Relaxed point defects in Bi3AsTe3 (P21/m)

Each is one defect in a periodic cell, named by the atoms that it adds and removes. Nearby atoms may have rearranged, and its site needn't be the most stable one. Unless it was free, the lattice is the bulk crystal's, which may come from another functional.

V in place of one Bi atom (As8Bi23Te24V, charge +2), relaxed in r2SCAN+rVV10:
56
Lattice="8.8095 -8.6701 0.1616 -8.8095 -8.6701 -0.1616 0.3536 -8.6701 -12.2449" pbc="T T T"
Te -3.142 -20.573 -10.862
Te -3.143 -11.942 -10.863
Te -7.445 -16.256 -10.841
Bi -0.95 -22.781 -10.679
Te 1.357 -20.545 -10.676
Te 1.454 -16.258 -10.696
Te 1.353 -11.971 -10.675
Bi -0.951 -9.733 -10.678
Bi -0.845 -18.45 -10.649
Te 5.63 -16.256 -10.649
Bi -0.847 -14.066 -10.649
Te -3.29 -16.258 -10.184
Te -5.408 -14.103 -7.888
Bi -2.96 -11.814 -7.92
As -1.042 -18.177 -7.762
V -2.462 -16.258 -7.823
As -1.043 -14.338 -7.763
Bi 5.851 -12.028 -7.758
As -0.993 -9.763 -7.772
Bi 5.939 -16.257 -7.683
Te 3.402 -9.742 -7.727
Te 3.458 -18.488 -7.607
Bi 1.177 -16.256 -7.59
As 7.816 -14.081 -7.61
Te 3.46 -14.025 -7.608
Bi 1.318 -7.587 -7.564
Bi 1.361 -20.669 -7.505
Bi 1.361 -11.844 -7.504
Te -3.162 -16.254 -5.251
As -7.551 -11.956 -4.726
As 1.259 -16.256 -4.608
Te -3.17 -11.92 -4.619
As 1.257 -11.887 -4.565
Te -3.179 -7.586 -4.57
As 1.245 -7.585 -4.6
Bi -0.634 -18.397 -4.538
Bi -0.635 -14.114 -4.539
Bi -5.299 -14.041 -4.503
Te 5.637 -11.917 -4.458
Bi -0.636 -9.752 -4.537
Bi -0.637 -5.419 -4.537
Bi -5.244 -9.751 -4.434
Bi 3.566 -14.09 -4.274
Bi 3.509 -9.798 -4.343
Te -1.164 -14.094 -1.682
Te -1.181 -9.743 -1.618
Te -1.178 -5.427 -1.617
Bi 1.212 -16.256 -1.484
Bi 1.198 -11.92 -1.487
Te -5.406 -9.764 -1.466
Te 7.645 -9.746 -1.52
Bi 1.173 -7.586 -1.512
Bi 1.197 -3.251 -1.485
Te 3.425 -9.75 -1.411
Te 3.424 -5.424 -1.411
Te 3.403 -14.078 -1.305

V in place of one Bi atom (As8Bi23Te24V, atomic moments summing to 1.9 μB), loosely relaxed in r2SCAN+rVV10:
56
Lattice="8.8095 -8.6701 0.1616 -8.8095 -8.6701 -0.1616 0.3536 -8.6701 -12.2449" pbc="T T T"
Te -7.434 -16.259 -10.855
Te -3.172 -20.593 -10.826
Te -3.173 -11.924 -10.825
Bi -0.926 -22.749 -10.711
Te 1.35 -20.541 -10.691
Te 1.38 -16.258 -10.691
Te 5.646 -16.26 -10.661
Te 1.35 -11.976 -10.691
Bi -0.925 -9.768 -10.713
Bi -0.989 -18.379 -10.624
Bi -0.989 -14.136 -10.625
Te -3.274 -16.257 -10.469
Te -5.319 -14.137 -7.854
Bi -2.835 -11.915 -7.882
V -2.721 -16.254 -7.839
As -0.94 -9.764 -7.777
As -1.082 -18.227 -7.74
Bi 1.258 -16.256 -7.655
Bi 5.989 -16.257 -7.718
As -1.082 -14.283 -7.739
Bi 5.974 -11.924 -7.721
Te 3.488 -9.709 -7.691
Bi 1.404 -20.646 -7.58
Te 3.436 -18.444 -7.607
Te 3.437 -14.069 -7.604
As 7.868 -14.078 -7.614
Bi 1.404 -11.868 -7.58
Bi 1.358 -7.586 -7.64
Te -3.198 -16.255 -5.094
As -7.557 -11.929 -4.767
Bi -0.614 -18.41 -4.603
As 1.251 -16.254 -4.602
Bi -0.615 -14.099 -4.601
Te -3.178 -11.918 -4.576
As 1.252 -11.91 -4.606
Bi -0.624 -9.748 -4.566
Te -3.174 -7.582 -4.576
As 1.244 -7.584 -4.598
Bi -0.624 -5.42 -4.568
Bi -5.264 -14.063 -4.507
Bi -5.247 -9.747 -4.465
Te 5.631 -11.92 -4.416
Bi 3.563 -14.091 -4.302
Bi 3.545 -9.777 -4.346
Te -1.166 -14.085 -1.686
Te -1.155 -9.746 -1.637
Bi 1.193 -7.585 -1.551
Te -1.154 -5.425 -1.641
Bi 1.195 -16.255 -1.545
Bi 1.2 -11.912 -1.504
Te -5.409 -9.751 -1.499
Te 7.643 -9.756 -1.526
Bi 1.198 -3.258 -1.504
Te 3.439 -9.744 -1.401
Te 3.437 -5.428 -1.401
Te 3.4 -14.089 -1.337

V in place of one Bi atom (As8Bi23Te24V, charge -2, atomic moments summing to 3.3 μB), loosely relaxed in r2SCAN+rVV10:
56
Lattice="8.8095 -8.6701 0.1616 -8.8095 -8.6701 -0.1616 0.3536 -8.6701 -12.2449" pbc="T T T"
Bi -0.826 -22.799 -10.833
Te -3.118 -20.574 -10.751
Bi -0.878 -18.429 -10.825
Te -3.116 -16.256 -10.759
Bi -0.885 -14.079 -10.827
Te -3.123 -11.939 -10.75
Bi -0.832 -9.713 -10.831
Te 1.444 -20.599 -10.676
Te 1.467 -16.251 -10.725
Te 1.44 -11.909 -10.677
Te -7.427 -16.258 -10.624
Te 5.687 -16.255 -10.603
Bi -2.78 -16.256 -7.802
Bi 1.303 -16.248 -7.805
Te -5.487 -14.299 -7.757
Bi -2.792 -11.85 -7.833
Bi 1.433 -20.669 -7.692
As -0.913 -18.431 -7.657
Bi 5.998 -16.251 -7.662
As -0.915 -14.082 -7.656
Bi 6.027 -11.991 -7.676
Bi 1.427 -11.834 -7.694
As -0.856 -9.656 -7.654
Te 3.434 -18.437 -7.55
Te 3.32 -9.538 -7.596
V 1.248 -7.578 -7.642
As 7.968 -14.196 -7.49
Te 3.431 -14.071 -7.548
Bi -0.62 -18.431 -4.759
Bi -0.621 -14.076 -4.763
Bi -0.68 -9.715 -4.775
As 1.168 -7.584 -4.796
Bi -0.677 -5.45 -4.776
As -7.636 -11.96 -4.74
Bi -5.263 -14.096 -4.57
As 1.171 -11.876 -4.578
As 1.191 -16.254 -4.496
Te -3.227 -11.934 -4.46
Bi -5.317 -9.756 -4.454
Te -3.201 -16.255 -4.441
Bi 3.544 -9.742 -4.414
Te -3.275 -7.581 -4.43
Bi 3.49 -14.079 -4.29
Te 5.58 -11.904 -4.301
Bi 1.084 -7.583 -1.798
Bi 1.086 -16.252 -1.571
Te -1.258 -14.097 -1.585
Bi 1.109 -11.884 -1.628
Te -1.285 -9.736 -1.59
Te -1.286 -5.425 -1.589
Bi 1.111 -3.276 -1.628
Te -5.486 -9.768 -1.488
Te 3.278 -9.698 -1.391
Te 7.551 -9.742 -1.423
Te 3.275 -5.466 -1.387
Te 3.32 -14.064 -1.325

V in place of one Bi atom (As8Bi23Te24V, charge -1, atomic moments summing to 2.6 μB), loosely relaxed in r2SCAN+rVV10:
56
Lattice="8.8095 -8.6701 0.1616 -8.8095 -8.6701 -0.1616 0.3536 -8.6701 -12.2449" pbc="T T T"
Bi -0.828 -22.795 -10.806
Te -3.128 -20.567 -10.759
Bi -0.89 -18.432 -10.805
Te -3.126 -16.26 -10.787
Bi -0.892 -14.085 -10.808
Te -3.129 -11.951 -10.765
Bi -0.83 -9.722 -10.807
Te 1.442 -20.591 -10.67
Te 1.468 -16.255 -10.727
Te 1.439 -11.922 -10.67
Te -7.436 -16.258 -10.608
Te 5.688 -16.257 -10.573
Bi -2.81 -11.884 -7.861
Bi -2.82 -16.258 -7.844
Bi 1.32 -16.255 -7.827
Bi 1.442 -20.639 -7.703
As -0.925 -18.407 -7.668
Bi 6.057 -16.257 -7.651
Te -5.499 -14.283 -7.73
As -0.927 -14.108 -7.668
Bi 6.001 -11.958 -7.695
Bi 1.439 -11.875 -7.705
As -0.834 -9.704 -7.667
Te 3.307 -9.563 -7.57
V 1.248 -7.586 -7.625
Te 3.474 -18.417 -7.544
Te 3.473 -14.097 -7.542
As 7.976 -14.141 -7.504
Bi -0.65 -9.768 -4.759
As 1.171 -7.587 -4.792
Bi -0.649 -5.405 -4.759
Bi -0.606 -18.401 -4.709
Bi -0.608 -14.112 -4.708
As -7.598 -11.914 -4.72
As 1.21 -11.928 -4.559
Te -3.203 -16.258 -4.451
As 1.229 -16.256 -4.451
Bi -5.258 -14.101 -4.53
Te -3.2 -11.944 -4.458
Bi -5.239 -9.75 -4.423
Bi 3.55 -9.743 -4.369
Te -3.186 -7.583 -4.395
Bi 3.568 -14.091 -4.259
Te 5.609 -11.898 -4.29
Bi 1.087 -7.586 -1.799
Te -1.236 -14.108 -1.586
Bi 1.143 -11.901 -1.616
Te -1.25 -9.757 -1.604
Te -1.25 -5.416 -1.604
Bi 1.143 -3.272 -1.617
Bi 1.113 -16.256 -1.534
Te -5.46 -9.76 -1.471
Te 3.295 -9.704 -1.365
Te 7.573 -9.738 -1.426
Te 3.294 -5.467 -1.367
Te 3.351 -14.082 -1.308

V in place of one Bi atom (As8Bi23Te24V, charge +1, atomic moments summing to 1.2 μB), relaxed in r2SCAN+rVV10:
56
Lattice="8.8095 -8.6701 0.1616 -8.8095 -8.6701 -0.1616 0.3536 -8.6701 -12.2449" pbc="T T T"
Te -3.156 -20.556 -10.828
Te -7.462 -16.255 -10.843
Te -3.161 -11.96 -10.825
Bi -0.965 -22.758 -10.688
Te 1.346 -20.545 -10.684
Te 1.425 -16.256 -10.683
Te 1.344 -11.971 -10.684
Bi -0.966 -9.759 -10.688
Bi -0.897 -18.414 -10.597
Te 5.622 -16.258 -10.649
Bi -0.901 -14.103 -10.598
Te -3.27 -16.26 -10.422
V -2.758 -16.262 -7.874
Te -5.349 -14.139 -7.856
Bi -2.836 -11.953 -7.867
As -0.967 -9.775 -7.773
As -1.105 -18.186 -7.746
Bi 5.964 -16.258 -7.692
As -1.11 -14.333 -7.747
Bi 5.973 -11.889 -7.707
Te 3.459 -9.704 -7.695
Te 3.432 -18.461 -7.602
Bi 1.306 -16.256 -7.585
Te 3.433 -14.053 -7.604
As 7.841 -14.07 -7.611
Bi 1.327 -7.585 -7.578
Bi 1.389 -20.657 -7.54
Bi 1.39 -11.857 -7.54
Te -3.178 -16.257 -5.141
As -7.556 -11.943 -4.747
Bi -0.618 -18.395 -4.578
As 1.265 -16.255 -4.598
Bi -0.619 -14.116 -4.578
Te -3.176 -11.931 -4.588
As 1.253 -11.898 -4.585
Te -3.185 -7.585 -4.568
As 1.232 -7.585 -4.595
Bi -5.28 -14.069 -4.489
Bi -0.636 -9.752 -4.537
Bi -0.636 -5.418 -4.538
Te 5.634 -11.908 -4.427
Bi -5.246 -9.758 -4.448
Bi 3.565 -14.082 -4.289
Bi 3.528 -9.773 -4.327
Te -1.16 -14.093 -1.69
Te -1.168 -9.745 -1.623
Te -1.165 -5.423 -1.625
Bi 1.209 -16.255 -1.497
Bi 1.197 -11.916 -1.499
Te -5.405 -9.767 -1.475
Te 7.646 -9.743 -1.529
Bi 1.179 -7.584 -1.508
Bi 1.195 -3.253 -1.499
Te 3.43 -9.745 -1.391
Te 3.429 -5.424 -1.392
Te 3.405 -14.074 -1.316

V in place of one Bi atom (As8Bi23Te24V, charge +2), relaxed in HSE06:
56
Lattice="8.8095 -8.6701 0.1616 -8.8095 -8.6701 -0.1616 0.3536 -8.6701 -12.2449" pbc="T T T"
Te -3.136 -20.54 -10.878
Te -7.522 -16.258 -10.862
Te -3.137 -11.973 -10.867
Bi -1.003 -22.792 -10.703
Te 1.303 -20.55 -10.689
Te 1.455 -16.255 -10.728
Te 5.603 -16.255 -10.712
Te 1.297 -11.967 -10.689
Bi -1.004 -9.72 -10.701
Bi -0.815 -18.454 -10.648
Bi -0.82 -14.061 -10.646
Te -3.339 -16.26 -10.012
Bi -3.026 -11.752 -7.958
Te -5.434 -14.12 -7.904
As -1.062 -9.73 -7.86
As -0.995 -18.189 -7.811
V -2.374 -16.258 -7.778
Bi 5.903 -16.256 -7.763
As -0.997 -14.325 -7.811
Bi 5.783 -12.089 -7.804
As 7.748 -14.112 -7.701
Te 3.375 -9.723 -7.744
Te 3.427 -18.546 -7.622
Te 3.428 -13.967 -7.623
Bi 1.089 -16.256 -7.536
Bi 1.347 -7.587 -7.482
Bi 1.381 -20.684 -7.43
Bi 1.38 -11.829 -7.429
Te -3.113 -16.255 -5.235
As -7.535 -11.995 -4.727
As 1.234 -16.255 -4.647
Te -3.177 -11.903 -4.631
As 1.274 -11.847 -4.565
Te -3.193 -7.585 -4.636
As 1.266 -7.585 -4.607
Bi -0.62 -18.405 -4.51
Bi -0.62 -14.106 -4.511
Bi -5.271 -14.006 -4.478
Te 5.631 -11.935 -4.478
Bi -0.608 -9.728 -4.503
Bi -0.609 -5.442 -4.503
Bi -5.217 -9.746 -4.405
Bi 3.537 -9.834 -4.319
Bi 3.593 -14.094 -4.245
Te -1.103 -14.083 -1.705
Te -1.12 -9.735 -1.649
Te -1.121 -5.44 -1.649
Te -5.408 -9.763 -1.471
Te 7.705 -9.757 -1.543
Bi 1.207 -16.257 -1.414
Bi 1.217 -11.916 -1.428
Te 3.437 -9.757 -1.424
Bi 1.199 -7.587 -1.448
Te 3.435 -5.418 -1.421
Bi 1.214 -3.256 -1.429
Te 3.403 -14.084 -1.311

V in place of one Bi atom (As8Bi23Te24V, charge +1, atomic moments summing to 1.3 μB), relaxed in HSE06:
56
Lattice="8.8095 -8.6701 0.1616 -8.8095 -8.6701 -0.1616 0.3536 -8.6701 -12.2449" pbc="T T T"
Te -7.556 -16.26 -10.88
Te -3.148 -20.516 -10.84
Te -3.151 -11.997 -10.837
Bi -1.013 -22.756 -10.705
Te 1.297 -20.559 -10.705
Te 1.395 -16.255 -10.707
Te 5.615 -16.256 -10.691
Te 1.291 -11.958 -10.705
Bi -1.015 -9.759 -10.705
Bi -0.869 -18.419 -10.583
Bi -0.876 -14.098 -10.583
Te -3.286 -16.261 -10.353
Te -5.386 -14.119 -7.865
Bi -2.844 -11.951 -7.908
As -1.018 -9.757 -7.858
As -1.076 -18.256 -7.781
V -2.709 -16.257 -7.835
Bi 5.936 -16.257 -7.755
As -1.075 -14.259 -7.781
As 7.792 -14.088 -7.696
Bi 5.967 -11.892 -7.75
Te 3.423 -9.726 -7.703
Te 3.379 -18.463 -7.611
Te 3.375 -14.05 -7.605
Bi 1.376 -20.627 -7.474
Bi 1.324 -16.256 -7.498
Bi 1.374 -11.885 -7.472
Bi 1.383 -7.586 -7.492
Te -3.177 -16.256 -5.111
As -7.555 -11.95 -4.761
As 1.245 -16.255 -4.628
Te -3.182 -11.915 -4.624
As 1.253 -11.891 -4.599
Te -3.196 -7.585 -4.627
As 1.25 -7.584 -4.62
Bi -0.6 -18.407 -4.549
Bi -0.6 -14.103 -4.549
Bi -5.244 -14.05 -4.477
Te 5.627 -11.922 -4.464
Bi -0.606 -9.739 -4.514
Bi -0.607 -5.431 -4.515
Bi -5.221 -9.754 -4.41
Bi 3.564 -9.79 -4.317
Bi 3.59 -14.086 -4.247
Te -1.104 -14.086 -1.708
Te -1.092 -9.737 -1.659
Te -1.097 -5.437 -1.661
Te -5.418 -9.764 -1.482
Te 7.704 -9.756 -1.547
Bi 1.199 -16.257 -1.422
Bi 1.21 -11.912 -1.442
Te 3.44 -9.75 -1.408
Bi 1.217 -7.584 -1.434
Te 3.44 -5.419 -1.408
Bi 1.206 -3.261 -1.443
Te 3.392 -14.08 -1.319

V in place of one Bi atom (As8Bi23Te24V, atomic moments summing to 1.9 μB), relaxed in HSE06:
56
Lattice="8.8095 -8.6701 0.1616 -8.8095 -8.6701 -0.1616 0.3536 -8.6701 -12.2449" pbc="T T T"
Te -7.483 -16.254 -10.85
Te -3.158 -20.59 -10.83
Te -3.159 -11.921 -10.831
Bi -0.937 -22.742 -10.694
Te 1.292 -20.531 -10.687
Te 1.316 -16.255 -10.685
Te 5.654 -16.257 -10.689
Te 1.29 -11.982 -10.688
Bi -0.938 -9.769 -10.694
Bi -1.01 -18.364 -10.583
Bi -1.012 -14.148 -10.585
Te -3.286 -16.258 -10.386
Bi -2.834 -11.923 -7.92
V -2.698 -16.255 -7.807
Bi 5.983 -16.256 -7.787
As -1.079 -14.249 -7.75
Te -5.345 -14.112 -7.844
Bi 5.975 -11.917 -7.758
As -0.983 -9.757 -7.822
As -1.08 -18.263 -7.749
Bi 1.293 -16.257 -7.678
As 7.826 -14.085 -7.66
Te 3.464 -9.729 -7.687
Bi 1.406 -7.585 -7.674
Bi 1.404 -20.621 -7.58
Te 3.396 -18.442 -7.593
Te 3.395 -14.072 -7.594
Bi 1.405 -11.891 -7.58
Te -3.206 -16.255 -5.074
As -7.556 -11.938 -4.754
Bi -0.595 -18.413 -4.553
As 1.251 -16.256 -4.583
Bi -0.594 -14.097 -4.553
Te -3.181 -11.917 -4.611
As 1.253 -11.902 -4.593
Te -3.184 -7.585 -4.611
As 1.248 -7.584 -4.579
Bi -5.249 -14.047 -4.501
Bi -0.606 -9.743 -4.521
Bi -0.606 -5.424 -4.522
Te 5.626 -11.922 -4.449
Bi -5.218 -9.749 -4.449
Bi 3.592 -14.092 -4.288
Bi 3.559 -9.793 -4.342
Te -1.114 -14.085 -1.698
Te -1.101 -9.745 -1.659
Te -1.103 -5.429 -1.66
Bi 1.219 -16.257 -1.56
Bi 1.216 -7.587 -1.572
Bi 1.212 -11.912 -1.496
Te -5.42 -9.753 -1.514
Te 7.695 -9.762 -1.536
Bi 1.212 -3.262 -1.495
Te 3.39 -14.091 -1.352
Te 3.427 -9.744 -1.421
Te 3.427 -5.432 -1.419
